Relaxed point defects in Ag5InGa24Se40 (P1)

Each is one defect in a periodic cell, named by the atoms that it adds and removes. Nearby atoms may have rearranged, and its site needn't be the most stable one. Unless it was free, the lattice is the bulk crystal's, which may come from another functional.

Ga in place of one In atom (Ag10Ga49InSe80, charge -1, atomic moments summing to 0.7 μB), loosely relaxed in r2SCAN+rVV10:
140
Lattice="1.2173 11.1789 -0.0015 3.1764 -0.3556 11.8121 22.1906 -5.23 -11.8002" pbc="T T T"
Se 20.771 -0.826 -10.705
Se 21.377 4.763 -10.702
Ga 21.892 -2.37 -9.322
Ga 22.522 3.245 -9.302
Se 17.738 -0.49 -8.838
Se 18.354 5.092 -8.825
Se 20.043 -3.649 -8.216
Se 20.655 1.939 -8.219
Ga 16.153 1.026 -7.769
Ga 16.755 6.606 -7.761
Se 23.099 -0.942 -7.674
Se 23.723 4.599 -7.623
Ga 18.576 -2.012 -7.156
Ga 19.203 3.574 -7.153
Se 14.587 -0.207 -6.481
Ga 21.562 0.5 -6.483
Se 15.186 5.37 -6.48
Ga 22.19 6.066 -6.525
Se 16.7 -3.166 -6.082
Se 17.327 2.43 -6.086
In 24.071 -2.619 -5.911
Ga 24.672 2.965 -5.9
Ga 12.915 1.288 -5.679
Ga 13.521 6.875 -5.68
Se 19.789 -0.787 -5.385
Se 20.405 4.809 -5.388
Se 22.068 -3.861 -4.764
Se 11.146 -0.034 -4.766
Se 22.704 1.753 -4.794
Se 11.755 5.551 -4.765
Ga 18.295 0.922 -4.434
Ga 18.889 6.509 -4.439
Se 13.606 -2.877 -4.077
Se 14.218 2.714 -4.077
Se 16.473 -0.409 -3.461
Ag 9.624 1.709 -3.531
Se 17.079 5.173 -3.455
Ag 10.246 7.3 -3.527
Ga 23.753 0.258 -3.124
Ga 24.411 5.801 -3.112
Se 18.969 -3.314 -2.997
Ga 12.012 -1.344 -3.008
Se 19.593 2.282 -2.999
Ga 12.619 4.241 -3.007
Se 21.999 -1.162 -2.415
Ga 15.015 1.207 -2.372
Se 22.612 4.434 -2.416
Ga 15.62 6.792 -2.374
Se 7.654 0.48 -2.323
Se 8.272 6.077 -2.322
Se 24.506 -3.906 -1.808
Ga 17.485 -1.922 -1.762
Se 25.107 1.684 -1.814
Ga 18.102 3.663 -1.756
Se 11.065 2.988 -1.734
Se 11.68 8.582 -1.731
Se 13.165 0.04 -1.311
Se 13.769 5.63 -1.312
Ag 20.416 0.531 -1.219
Ag 21.035 6.123 -1.219
Ga 8.777 -1.107 -0.919
Ga 9.387 4.483 -0.92
Se 15.645 -3.176 -0.668
Se 16.253 2.415 -0.664
Ga 22.925 -2.51 -0.633
Ga 23.537 3.086 -0.633
Se 4.6 1.04 -0.507
Se 5.216 6.633 -0.502
Ag 25.363 -5.56 0.011
Se 18.461 -0.696 0.001
Ag 25.971 0.031 -0.004
Se 7.621 3.152 -0.007
Se 19.076 4.899 0.003
Se 8.231 8.741 -0.008
Ga 14.166 -1.477 0.327
Ga 14.771 4.113 0.324
Se 21.271 -3.8 0.541
Se 21.882 1.791 0.53
Ga 3.64 8.055 0.65
Se 10.069 0.319 0.697
Ga 3.036 2.469 0.654
Se 10.679 5.907 0.695
Ag 5.542 -0.666 1.225
Ag 6.156 4.927 1.23
Se 12.946 2.791 1.306
Se 13.556 8.382 1.305
Ga 19.638 -2.302 1.372
Ga 20.253 3.289 1.368
Se 15.448 -0.115 1.776
Ga 8.477 1.859 1.763
Se 16.053 5.477 1.772
Ga 9.081 7.443 1.763
Se 1.329 1.257 1.87
Se 1.931 6.85 1.857
Se 17.851 -3.609 2.298
Se 18.462 1.989 2.292
Ga 10.878 -1.182 2.4
Se 4.119 3.78 2.394
Ga 11.484 4.405 2.397
Se 4.738 9.349 2.389
Ga 13.947 1.266 3.002
Ga 14.554 6.856 3.002
Se 6.896 0.646 3.064
Se 7.511 6.226 3.07
Ag 16.354 -1.863 3.535
Se 9.632 3.245 3.456
Ag 16.956 3.726 3.525
Se 10.242 8.837 3.452
Ga 5.261 2.234 3.759
Ga 5.839 7.78 3.77
Se 12.115 0.033 4.106
Se 12.718 5.624 4.104
Se 14.959 2.524 4.734
Se 15.569 8.114 4.733
Se 3.472 0.848 4.759
Se 4.044 6.47 4.797
Ga 10.627 1.73 5.104
Ga 11.233 7.323 5.101
Se 6.524 3.547 5.46
Se 7.122 9.134 5.451
Se 8.812 0.401 6.062
Se 9.41 6.002 6.065
Se 11.937 3.104 6.512
Ga 4.986 5.111 6.525
Se 12.55 8.684 6.513
Ga 4.376 -0.496 6.566
Ga 7.343 2.01 7.189
Ga 7.934 7.604 7.179
Se 3.249 3.902 7.709
Se 3.833 9.473 7.653
Ga 9.814 -1.136 7.751
Ga 10.424 4.466 7.756
Se 6.101 6.408 8.247
Se 5.493 0.826 8.254
Se 8.633 3.227 8.848
Se 9.224 8.809 8.837
Ga 6.465 -0.746 9.951
Ga 7.092 4.845 9.951
Se 5.309 3.475 10.681
Se 5.905 9.059 10.681

In in place of one Se atom (Ag10Ga48In3Se79, charge +1), relaxed in r2SCAN+rVV10:
140
Lattice="1.2173 11.1789 -0.0015 3.1764 -0.3556 11.8121 22.1906 -5.23 -11.8002" pbc="T T T"
Se 20.789 -0.82 -10.682
Se 21.414 4.772 -10.684
Ga 21.901 -2.366 -9.3
Ga 22.53 3.217 -9.312
Se 17.755 -0.503 -8.817
Se 18.366 5.087 -8.821
Se 20.059 -3.651 -8.201
Se 20.676 1.942 -8.208
Ga 16.152 1.012 -7.754
Ga 16.762 6.604 -7.756
Se 23.132 -0.948 -7.654
Se 23.733 4.646 -7.651
Ga 18.58 -2.013 -7.135
Ga 19.19 3.575 -7.141
Se 14.584 -0.221 -6.475
Ga 21.559 0.486 -6.487
Se 15.203 5.368 -6.471
Ga 22.153 6.062 -6.482
Se 16.72 -3.166 -6.072
Se 17.329 2.422 -6.075
In 24.674 2.975 -5.871
In 24.024 -2.6 -5.83
Ga 12.916 1.291 -5.696
Ga 13.527 6.873 -5.692
Se 19.803 -0.793 -5.365
Se 20.401 4.787 -5.36
Se 11.156 -0.058 -4.795
Se 11.754 5.538 -4.805
Se 22.039 -3.872 -4.717
Se 22.676 1.731 -4.735
Ga 18.28 0.922 -4.409
Ga 18.884 6.509 -4.408
Se 13.61 -2.88 -4.084
Se 14.187 2.716 -4.066
Ag 9.749 1.802 -3.646
Ag 10.33 7.355 -3.622
Se 16.466 -0.417 -3.449
Se 17.077 5.166 -3.445
Se 18.968 -3.307 -2.978
Ga 12.036 -1.33 -3.012
Ga 23.775 0.252 -3.041
Se 19.581 2.278 -2.974
Ga 12.589 4.261 -3.006
Ga 24.376 5.828 -3.04
Se 8.23 6.266 -2.522
Se 22.008 -1.157 -2.385
Ga 15.006 1.212 -2.369
Se 22.607 4.426 -2.378
Ga 15.612 6.793 -2.371
Se 7.836 0.524 -2.304
Se 24.517 -3.887 -1.786
Se 25.13 1.711 -1.781
Se 11.703 8.558 -1.756
Ga 17.474 -1.921 -1.737
Se 10.973 3.065 -1.727
Ga 18.085 3.664 -1.734
Se 13.146 0.059 -1.304
Se 13.754 5.634 -1.31
Ag 20.412 0.539 -1.19
Ga 9.112 4.518 -1.158
Ag 21.014 6.133 -1.196
Ga 8.88 -1.134 -0.846
Se 15.634 -3.176 -0.658
Se 16.246 2.408 -0.654
Ga 22.918 -2.506 -0.594
Ga 23.53 3.087 -0.589
Se 5.265 6.664 -0.576
In 7.21 2.687 -0.472
Se 4.687 1.055 -0.402
Se 18.469 -0.7 0.022
Ag 0.008 0.038 0.007
Ag 25.97 0.03 0.011
Se 19.079 4.889 0.022
Se 8.237 8.787 -0.025
Ga 14.153 -1.473 0.323
Ga 14.761 4.114 0.321
Se 21.282 -3.811 0.56
Se 21.897 1.779 0.563
Se 10.494 5.823 0.591
Se 10.059 0.318 0.743
Ga 3.043 2.493 0.682
Ga 3.688 8.066 0.665
Ag 6.13 5.001 1.161
Ag 5.626 -0.678 1.347
Se 12.923 2.796 1.28
Se 13.551 8.362 1.293
Ga 19.637 -2.311 1.39
Ga 20.249 3.278 1.389
Ga 9.101 7.457 1.726
Se 15.439 -0.118 1.774
Ga 8.169 1.616 1.753
Se 16.057 5.46 1.771
Se 1.976 6.845 1.848
Se 1.368 1.271 1.885
Se 17.852 -3.613 2.309
Se 18.468 1.97 2.303
Ga 11.377 4.377 2.318
Ga 10.919 -1.195 2.399
Se 4.297 3.696 2.368
Se 4.746 9.36 2.413
Ga 13.948 1.288 2.979
Se 7.503 6.218 3.014
Ga 14.55 6.832 2.985
Se 9.514 3.179 3.334
Se 6.854 0.438 3.37
Se 10.244 8.843 3.422
Ag 16.34 -1.866 3.535
Ag 16.975 3.726 3.534
Ga 5.866 7.789 3.77
Ga 5.263 2.115 3.852
Se 12.642 5.625 4.026
Se 12.12 0.051 4.102
Se 14.96 2.531 4.721
Se 15.545 8.096 4.722
Se 3.402 0.848 4.826
Se 4.058 6.427 4.771
Ga 10.606 1.773 4.989
Ga 11.245 7.354 5.072
Se 6.514 3.555 5.476
Se 7.112 9.114 5.494
Se 9.368 6.042 5.975
Se 8.835 0.435 6.089
Se 11.909 3.128 6.433
Se 12.548 8.764 6.49
Ga 4.379 -0.492 6.589
Ga 4.985 5.112 6.572
Ga 7.353 2.014 7.172
Ga 7.969 7.605 7.201
Ga 10.434 4.549 7.629
Ga 9.833 -1.056 7.758
Se 3.26 3.908 7.755
Se 3.866 9.483 7.758
Se 5.525 0.847 8.28
Se 6.1 6.447 8.268
Se 8.642 3.291 8.801
Se 9.294 8.838 8.852
Ga 6.575 -0.715 9.912
Ga 7.079 4.874 9.937
Se 5.338 3.478 10.707
Se 6.01 9.135 10.715

In in place of one Se atom (Ag10Ga48In3Se79, charge +3), loosely relaxed in r2SCAN+rVV10:
140
Lattice="1.2173 11.1789 -0.0015 3.1764 -0.3556 11.8121 22.1906 -5.23 -11.8002" pbc="T T T"
Ag 22.792 0.367 -11.795
Se 20.778 -0.833 -10.686
Se 21.405 4.757 -10.671
Ga 21.832 -2.373 -9.256
Ga 22.498 3.197 -9.292
Se 17.76 -0.502 -8.806
Se 18.353 5.093 -8.797
Se 20.013 -3.67 -8.179
Se 20.651 1.926 -8.197
Ga 16.164 1.02 -7.752
Se 23.728 4.624 -7.653
Ga 16.758 6.613 -7.733
Se 23.112 -0.97 -7.642
Ga 18.559 -2.009 -7.109
Ga 19.185 3.575 -7.127
Se 14.593 -0.232 -6.478
Ga 21.542 0.474 -6.478
Ga 22.147 6.043 -6.477
Se 15.16 5.396 -6.45
Se 17.329 2.421 -6.062
Se 16.704 -3.164 -6.043
In 24.647 2.932 -5.887
In 23.999 -2.621 -5.824
Ga 12.935 1.285 -5.733
Ga 13.513 6.939 -5.709
Se 19.803 -0.808 -5.345
Se 20.405 4.774 -5.345
Se 11.138 0.007 -4.777
Se 22.04 -3.905 -4.708
Se 22.669 1.704 -4.725
Se 11.754 5.588 -4.731
Ga 18.298 0.924 -4.406
Ga 18.911 6.515 -4.405
Se 13.6 -2.842 -4.083
Se 14.281 2.692 -4.129
Ag 9.804 1.912 -3.642
Se 16.487 -0.423 -3.442
Se 17.095 5.184 -3.444
Ag 10.196 7.189 -3.368
Ga 12.791 4.247 -3.07
Se 18.988 -3.312 -2.958
Ga 12.058 -1.282 -3.025
Ga 23.752 0.23 -3.017
Se 19.6 2.272 -2.965
Ga 24.367 5.788 -3.033
Se 21.997 -1.193 -2.372
Se 7.82 0.538 -2.423
Ga 15.054 1.212 -2.372
Se 22.596 4.396 -2.371
Ga 15.675 6.844 -2.382
Se 8.014 6.116 -2.271
Se 24.519 -3.94 -1.773
Se 25.119 1.69 -1.771
Ga 17.512 -1.907 -1.725
Se 11.067 3.153 -1.746
Ga 18.123 3.682 -1.737
Se 11.666 8.663 -1.739
Ga 10.033 5.223 -1.471
Se 13.144 0.116 -1.317
Se 13.824 5.643 -1.34
Ag 20.426 0.529 -1.18
Ag 21.027 6.119 -1.182
Ga 8.83 -1.047 -0.824
In 6.552 2.292 -0.814
Se 16.276 2.419 -0.657
Se 15.639 -3.13 -0.643
Ga 22.914 -2.542 -0.585
Ga 23.516 3.071 -0.573
Se 4.406 0.87 -0.296
Se 5.262 6.407 -0.331
Se 8.226 8.796 -0.058
Se 18.478 -0.689 0.046
Se 19.073 4.906 0.038
Ag 1.239 11.16 0.01
Ga 14.179 -1.403 0.313
Ga 14.824 4.133 0.316
Se 21.279 -3.83 0.584
Se 21.882 1.775 0.588
Se 9.956 0.514 0.69
Se 10.805 6.104 0.686
Ga 3.681 7.966 0.742
Ga 2.917 2.578 0.761
Ag 6.608 4.363 0.994
Se 12.966 2.811 1.27
Se 13.536 8.491 1.276
Ga 19.646 -2.31 1.405
Ag 5.634 -0.762 1.407
Ga 20.245 3.291 1.402
Ga 8.205 2.075 1.669
Ga 9.094 7.51 1.732
Se 15.476 -0.08 1.781
Se 16.06 5.528 1.771
Se 1.31 1.272 1.916
Se 1.939 6.796 1.903
Se 17.854 -3.614 2.32
Se 18.456 1.992 2.325
Se 4.334 3.787 2.308
Ga 11.522 4.431 2.315
Ga 10.845 -1.079 2.356
Se 4.753 9.293 2.451
Se 7.505 6.127 2.865
Ga 13.988 1.307 2.987
Ga 14.564 6.936 2.963
Se 6.904 0.699 3.123
Se 9.585 3.345 3.337
Se 10.214 8.899 3.447
Ag 16.355 -1.859 3.524
Ag 16.967 3.769 3.521
Ga 5.86 7.671 3.745
Ga 5.183 2.185 3.838
Se 12.712 5.677 4.049
Se 12.088 0.083 4.079
Se 14.308 -3.002 4.734
Se 14.957 2.561 4.738
Se 3.39 0.834 4.775
Se 4.062 6.361 4.79
Ga 10.598 1.786 4.967
Ga 11.254 7.36 5.056
Se 7.115 9.064 5.428
Se 6.501 3.522 5.507
Se 8.807 0.415 6.02
Se 9.384 6.015 5.979
Se 11.922 3.154 6.402
Ga 4.328 -0.561 6.515
Ga 4.96 5.07 6.618
Se 12.559 8.64 6.608
Ga 7.288 1.918 7.16
Ga 7.941 7.571 7.167
Ga 10.439 4.508 7.636
Ga 9.757 -1.122 7.693
Se 3.859 9.431 7.735
Se 3.24 3.865 7.779
Se 5.46 0.765 8.25
Se 6.106 6.42 8.298
Se 8.582 3.267 8.788
Se 9.244 8.792 8.851
Ga 6.42 -0.84 9.866
Ga 7.007 4.877 10.028
Se 5.277 3.418 10.666
Se 5.95 8.965 10.756

In in place of one Se atom (Ag10Ga48In3Se79, charge -1), loosely relaxed in r2SCAN+rVV10:
140
Lattice="1.2173 11.1789 -0.0015 3.1764 -0.3556 11.8121 22.1906 -5.23 -11.8002" pbc="T T T"
Se 20.764 -0.777 -10.704
Ga 22.685 3.267 -9.622
Ga 21.788 -2.333 -9.261
Se 17.712 -0.421 -8.847
Se 18.357 5.126 -8.848
Se 20.789 2.052 -8.258
Se 19.956 -3.532 -8.175
In 24.046 4.809 -8.101
Ga 16.15 1.103 -7.767
Ga 16.78 6.64 -7.756
Se 23.104 -0.949 -7.671
Ga 19.293 3.633 -7.187
Ga 18.534 -1.906 -7.146
Ga 22.407 6.2 -6.594
Se 14.601 -0.162 -6.479
Ga 21.58 0.565 -6.533
Se 15.202 5.402 -6.473
Se 16.698 -3.12 -6.067
Se 17.379 2.499 -6.119
In 24.034 -2.582 -5.836
Ga 12.91 1.302 -5.671
Ga 13.524 6.888 -5.681
Se 20.501 4.889 -5.468
Se 19.797 -0.712 -5.401
Se 11.143 -0.032 -4.763
Se 22.733 1.738 -4.798
Se 11.757 5.556 -4.771
Se 22.057 -3.75 -4.644
Ga 18.964 6.521 -4.484
Ga 18.302 0.991 -4.448
Se 13.595 -2.861 -4.071
Se 14.217 2.729 -4.077
Se 16.49 -0.37 -3.473
Ag 9.619 1.701 -3.522
Se 17.115 5.203 -3.482
Ag 10.247 7.29 -3.523
Ga 23.743 0.253 -3.132
Ga 24.404 5.851 -3.073
Se 18.982 -3.275 -3.002
Ga 12.003 -1.335 -2.996
Se 19.604 2.338 -3.009
Ga 12.623 4.255 -3.006
Se 22.561 4.471 -2.518
Se 21.978 -1.115 -2.37
Ga 15.021 1.22 -2.375
Ga 15.643 6.797 -2.392
Se 7.637 0.474 -2.32
Se 8.272 6.055 -2.33
Se 25.07 1.717 -1.861
Se 24.499 -3.866 -1.753
Ga 17.487 -1.899 -1.775
Ga 18.109 3.705 -1.768
Se 11.067 2.988 -1.737
Se 11.658 8.589 -1.723
Se 13.166 0.05 -1.308
Se 13.781 5.641 -1.319
Ag 20.339 0.56 -1.23
Ag 21.037 6.142 -1.225
Ga 8.747 -1.115 -0.909
Ga 9.378 4.463 -0.919
Se 15.649 -3.165 -0.678
Se 16.264 2.434 -0.673
Ga 23.414 3.077 -0.746
Ga 22.898 -2.475 -0.601
Se 5.279 6.581 -0.517
Se 4.616 0.983 -0.45
Ag 25.894 -0.076 -0.218
Se 18.424 -0.678 0.012
Se 7.609 3.131 -0.001
Se 19.069 4.936 -0.001
Ag 26.517 5.556 -0.02
Se 8.2 8.725 0.006
Ga 14.173 -1.473 0.321
Ga 14.78 4.121 0.319
Se 21.825 1.791 0.512
Se 21.25 -3.776 0.55
Ga 3.646 7.925 0.633
Se 10.045 0.308 0.703
Ga 3.041 2.387 0.699
Se 10.661 5.898 0.696
Se 24.439 4.367 0.959
Ag 5.501 -0.73 1.29
Se 12.949 2.793 1.301
Ag 6.117 4.867 1.262
Se 13.555 8.384 1.299
Ga 19.621 -2.273 1.381
Ga 20.238 3.32 1.371
Se 1.924 6.646 1.66
Se 15.448 -0.112 1.78
Ga 8.458 1.842 1.776
Se 16.052 5.49 1.772
Ga 9.071 7.431 1.769
Se 1.215 1.227 1.899
Se 17.842 -3.585 2.312
Se 18.431 2.038 2.294
Ga 10.874 -1.194 2.396
Se 4.09 3.711 2.428
Ga 11.482 4.396 2.394
Se 4.655 9.278 2.434
Ga 13.95 1.269 3.001
Ga 14.556 6.864 3.001
Se 6.886 0.603 3.082
Se 7.493 6.213 3.063
Se 9.625 3.232 3.457
Se 10.231 8.823 3.454
Ag 16.362 -1.839 3.561
Ag 16.947 3.767 3.557
Ga 5.243 2.171 3.792
Ga 5.815 7.721 3.839
Se 12.112 0.024 4.1
Se 12.716 5.617 4.1
Se 14.947 2.533 4.736
Se 15.561 8.123 4.734
Se 3.425 0.828 4.841
Se 4.095 6.33 4.82
Ga 10.628 1.714 5.097
Ga 11.229 7.306 5.097
Se 6.53 3.477 5.491
Se 7.09 9.102 5.492
In 2.563 8.358 5.818
Se 8.816 0.367 6.057
Se 9.407 5.979 6.066
Se 11.94 3.086 6.505
Se 12.548 8.667 6.509
Ga 4.353 -0.528 6.643
Ga 5.019 5.05 6.588
Ga 7.362 1.951 7.201
Ga 7.936 7.565 7.205
Ga 9.822 -1.155 7.754
Se 3.268 3.877 7.765
Ga 10.428 4.44 7.75
Se 3.919 9.471 7.884
Se 5.523 0.8 8.288
Se 6.119 6.361 8.298
Se 8.65 3.176 8.844
Se 9.238 8.781 8.844
Ga 6.49 -0.786 9.978
Ga 7.117 4.781 9.985
Se 5.348 3.367 10.684
Se 5.941 9.03 10.736

In in place of one Se atom (Ag10Ga48In3Se79, charge -3), relaxed in r2SCAN+rVV10:
140
Lattice="1.2173 11.1789 -0.0015 3.1764 -0.3556 11.8121 22.1906 -5.23 -11.8002" pbc="T T T"
Se 20.74 -0.788 -10.693
Se 21.326 4.658 -10.689
Ga 21.769 -2.329 -9.231
Ga 22.761 3.427 -9.07
Se 17.706 -0.492 -8.845
Se 18.348 5.059 -8.819
Se 20.659 1.931 -8.193
Se 20.082 -3.657 -8.101
Ga 16.158 1.031 -7.766
Ga 16.79 6.596 -7.768
Se 23.075 -0.938 -7.64
Ga 18.589 -2.042 -7.196
Ga 19.237 3.551 -7.116
Ga 22.566 5.658 -6.653
Se 14.569 -0.206 -6.483
Ga 21.494 0.493 -6.457
Se 15.188 5.371 -6.483
In 24.289 3.322 -6.151
Se 16.675 -3.148 -6.098
Se 17.294 2.427 -6.081
In 23.955 -2.626 -5.832
Ga 12.915 1.29 -5.684
Ga 13.538 6.871 -5.685
Se 19.723 -0.827 -5.368
Se 20.349 4.819 -5.396
Se 11.142 -0.029 -4.763
Se 11.761 5.554 -4.765
Se 22.037 -3.89 -4.71
Se 22.589 1.643 -4.697
Ga 18.278 0.915 -4.452
Ga 18.865 6.458 -4.497
Se 13.605 -2.884 -4.067
Se 14.207 2.711 -4.071
Ag 9.621 1.72 -3.541
Ag 10.251 7.308 -3.544
Se 16.452 -0.418 -3.446
Se 17.023 5.168 -3.432
Ga 23.705 0.203 -3.096
Ga 24.432 5.864 -3.105
Se 18.914 -3.362 -3
Ga 12.025 -1.341 -3.014
Se 19.551 2.253 -2.971
Ga 12.623 4.243 -3.003
Se 22.631 4.441 -2.454
Ga 15.019 1.201 -2.367
Se 21.966 -1.217 -2.343
Se 7.663 0.478 -2.329
Se 8.287 6.077 -2.341
Ga 15.604 6.78 -2.349
Ga 17.484 -1.949 -1.767
Se 25.067 1.664 -1.845
Ga 18.093 3.671 -1.762
Se 24.521 -3.885 -1.737
Se 11.06 2.987 -1.739
Se 11.686 8.582 -1.744
Se 13.151 0.049 -1.308
Se 13.729 5.635 -1.289
Ag 20.381 0.5 -1.206
Ag 21.058 6.102 -1.226
Ga 8.788 -1.111 -0.931
Ga 9.388 4.486 -0.929
Se 15.619 -3.177 -0.65
Se 16.233 2.415 -0.654
Ga 22.91 -2.536 -0.568
Ga 23.516 3.093 -0.647
Se 5.268 6.63 -0.568
Se 4.62 1.061 -0.53
Ag 25.929 -0.005 -0.066
Se 18.415 -0.723 0.015
Se 7.626 3.16 -0.015
Se 19.061 4.897 0.001
Ag 26.453 5.52 0.023
Se 8.243 8.747 -0.018
Ga 14.162 -1.473 0.32
Ga 14.764 4.112 0.319
Se 21.845 1.775 0.515
Se 21.249 -3.842 0.587
Ga 3.096 2.563 0.6
Ga 3.605 7.92 0.62
Se 10.078 0.319 0.689
Se 10.671 5.914 0.697
Ag 5.636 -0.568 1.2
Ag 6.151 4.948 1.211
Se 12.941 2.795 1.316
Se 13.551 8.388 1.313
Ga 19.627 -2.324 1.375
Ga 20.254 3.286 1.367
Se 1.269 1.424 1.68
Ga 8.493 1.871 1.75
Se 15.438 -0.122 1.787
Se 16.045 5.47 1.776
Se 1.938 6.739 1.773
Ga 9.064 7.446 1.767
Se 17.831 -3.632 2.303
Se 18.444 1.988 2.296
Se 4.902 9.239 2.256
Ga 10.872 -1.182 2.4
Se 4.131 3.813 2.398
Ga 11.487 4.414 2.399
Ga 13.947 1.265 3.006
Ga 14.56 6.859 3.003
Se 6.934 0.681 3.077
Se 7.523 6.213 3.069
Ag 16.362 -1.879 3.537
Se 9.641 3.252 3.454
Ag 16.962 3.725 3.534
Se 10.231 8.847 3.45
In 2.497 10.427 3.531
Ga 5.325 2.313 3.791
Ga 5.802 7.709 3.845
Se 12.106 0.036 4.106
Se 12.714 5.637 4.104
Se 14.946 2.53 4.737
Se 15.561 8.112 4.741
Se 3.547 0.963 4.807
Se 4.027 6.445 4.816
Ga 10.623 1.732 5.104
Ga 11.227 7.335 5.101
Se 7.097 9.149 5.445
Se 6.591 3.604 5.512
Se 8.81 0.408 6.064
Se 9.411 6.024 6.065
Se 11.939 3.113 6.499
Ga 4.943 5.128 6.536
Se 12.546 8.7 6.508
Ga 4.303 -0.518 6.602
Ga 7.331 2.012 7.194
Ga 7.906 7.63 7.17
Se 3.245 3.879 7.725
Ga 10.417 4.47 7.741
Ga 9.799 -1.133 7.752
Se 3.864 9.476 7.777
Se 5.506 0.816 8.249
Se 6.092 6.44 8.244
Se 8.653 3.218 8.833
Se 9.221 8.816 8.831
Ga 7.11 4.877 9.899
Ga 6.451 -0.742 9.972
Se 5.347 3.495 10.599
Se 5.922 9.06 10.729

In in place of one Se atom (Ag10Ga48In3Se79, charge +2, atomic moments summing to 0.7 μB), loosely relaxed in r2SCAN+rVV10:
140
Lattice="1.2173 11.1789 -0.0015 3.1764 -0.3556 11.8121 22.1906 -5.23 -11.8002" pbc="T T T"
Se 20.777 -0.833 -10.69
Se 21.392 4.758 -10.675
Ga 21.852 -2.372 -9.274
Ga 22.499 3.199 -9.304
Se 17.761 -0.503 -8.807
Se 18.354 5.091 -8.799
Se 20.027 -3.664 -8.181
Se 20.652 1.929 -8.196
Ga 16.162 1.017 -7.75
Se 23.72 4.623 -7.658
Ga 16.758 6.611 -7.734
Se 23.112 -0.967 -7.646
Ga 18.568 -2.012 -7.115
Ga 19.189 3.574 -7.127
Se 14.597 -0.23 -6.471
Ga 21.546 0.474 -6.48
Ga 22.153 6.046 -6.479
Se 15.17 5.394 -6.446
Se 17.329 2.423 -6.065
Se 16.709 -3.163 -6.048
In 24.656 2.932 -5.899
In 24.009 -2.627 -5.838
Ga 12.936 1.284 -5.714
Ga 13.52 6.934 -5.697
Se 19.803 -0.807 -5.349
Se 20.407 4.777 -5.348
Se 11.149 -0.001 -4.761
Se 22.038 -3.898 -4.711
Se 22.672 1.708 -4.731
Se 11.76 5.595 -4.721
Ga 18.295 0.923 -4.409
Ga 18.908 6.513 -4.408
Se 13.606 -2.846 -4.072
Se 14.274 2.694 -4.11
Ag 9.786 1.856 -3.569
Se 16.486 -0.42 -3.439
Se 17.094 5.187 -3.438
Ag 10.188 7.176 -3.339
Ga 12.766 4.248 -3.053
Se 18.983 -3.311 -2.962
Ga 12.044 -1.299 -3.007
Ga 23.761 0.227 -3.032
Se 19.594 2.273 -2.968
Ga 24.373 5.787 -3.047
Se 22.001 -1.189 -2.376
Se 7.806 0.49 -2.403
Ga 15.043 1.208 -2.362
Se 22.599 4.398 -2.376
Ga 15.664 6.838 -2.37
Se 8.009 6.116 -2.264
Se 24.516 -3.941 -1.781
Se 25.117 1.683 -1.773
Ga 17.506 -1.909 -1.724
Se 11.071 3.145 -1.713
Ga 18.116 3.68 -1.734
Se 11.667 8.651 -1.719
Ga 9.981 5.185 -1.406
Se 13.143 0.108 -1.308
Se 13.819 5.64 -1.326
Ag 20.427 0.53 -1.188
Ag 21.03 6.119 -1.19
In 6.596 2.47 -0.914
Ga 8.837 -1.042 -0.787
Se 16.274 2.418 -0.652
Se 15.645 -3.136 -0.642
Ga 22.921 -2.543 -0.591
Ga 23.52 3.067 -0.581
Se 4.448 0.879 -0.357
Se 5.228 6.41 -0.356
Se 18.481 -0.69 0.042
Se 19.078 4.905 0.034
Ag 0.613 5.582 -0.002
Se 8.233 8.785 -0.035
Ag 1.234 11.155 0.006
Ga 14.174 -1.413 0.32
Ga 14.812 4.127 0.332
Se 21.281 -3.828 0.577
Se 21.883 1.773 0.581
Se 9.941 0.506 0.738
Ga 2.939 2.531 0.694
Se 10.788 6.067 0.731
Ga 3.675 7.976 0.702
Ag 6.595 4.375 1.067
Se 12.966 2.805 1.291
Se 13.545 8.481 1.291
Ga 19.649 -2.311 1.401
Ag 5.629 -0.735 1.399
Ga 20.248 3.289 1.397
Ga 8.177 2.192 1.726
Se 15.473 -0.081 1.778
Se 16.061 5.522 1.777
Ga 9.094 7.514 1.761
Se 1.312 1.267 1.894
Se 1.934 6.807 1.885
Se 17.859 -3.611 2.321
Se 18.462 1.992 2.326
Se 4.285 3.765 2.277
Ga 10.849 -1.065 2.358
Ga 11.519 4.407 2.378
Se 4.743 9.298 2.421
Se 7.51 6.144 2.903
Ga 13.982 1.296 3.002
Ga 14.567 6.935 2.973
Se 6.903 0.676 3.15
Ag 16.359 -1.85 3.524
Se 9.651 3.335 3.473
Ag 16.969 3.767 3.527
Se 10.234 8.898 3.46
Ga 5.862 7.693 3.729
Ga 5.158 2.145 3.774
Se 12.122 0.058 4.101
Se 12.738 5.673 4.069
Se 14.33 -3.007 4.739
Se 14.969 2.553 4.745
Se 3.363 0.817 4.764
Se 4.053 6.374 4.762
Ga 10.674 1.786 5.039
Ga 11.262 7.356 5.06
Se 6.452 3.517 5.427
Se 7.11 9.079 5.418
Se 8.851 0.409 6.023
Se 9.389 6.026 5.975
Ga 4.33 -0.554 6.507
Se 11.98 3.157 6.488
Ga 4.965 5.073 6.577
Se 12.556 8.62 6.618
Ga 7.27 1.922 7.067
Ga 7.937 7.581 7.155
Ga 10.427 4.511 7.631
Ga 9.772 -1.132 7.716
Se 3.854 9.435 7.726
Se 3.242 3.873 7.755
Se 5.468 0.771 8.217
Se 6.076 6.442 8.258
Se 8.503 3.312 8.658
Se 9.229 8.789 8.843
Ga 6.419 -0.827 9.868
Ga 6.989 4.891 9.978
Se 5.271 3.415 10.634
Se 5.928 8.973 10.722
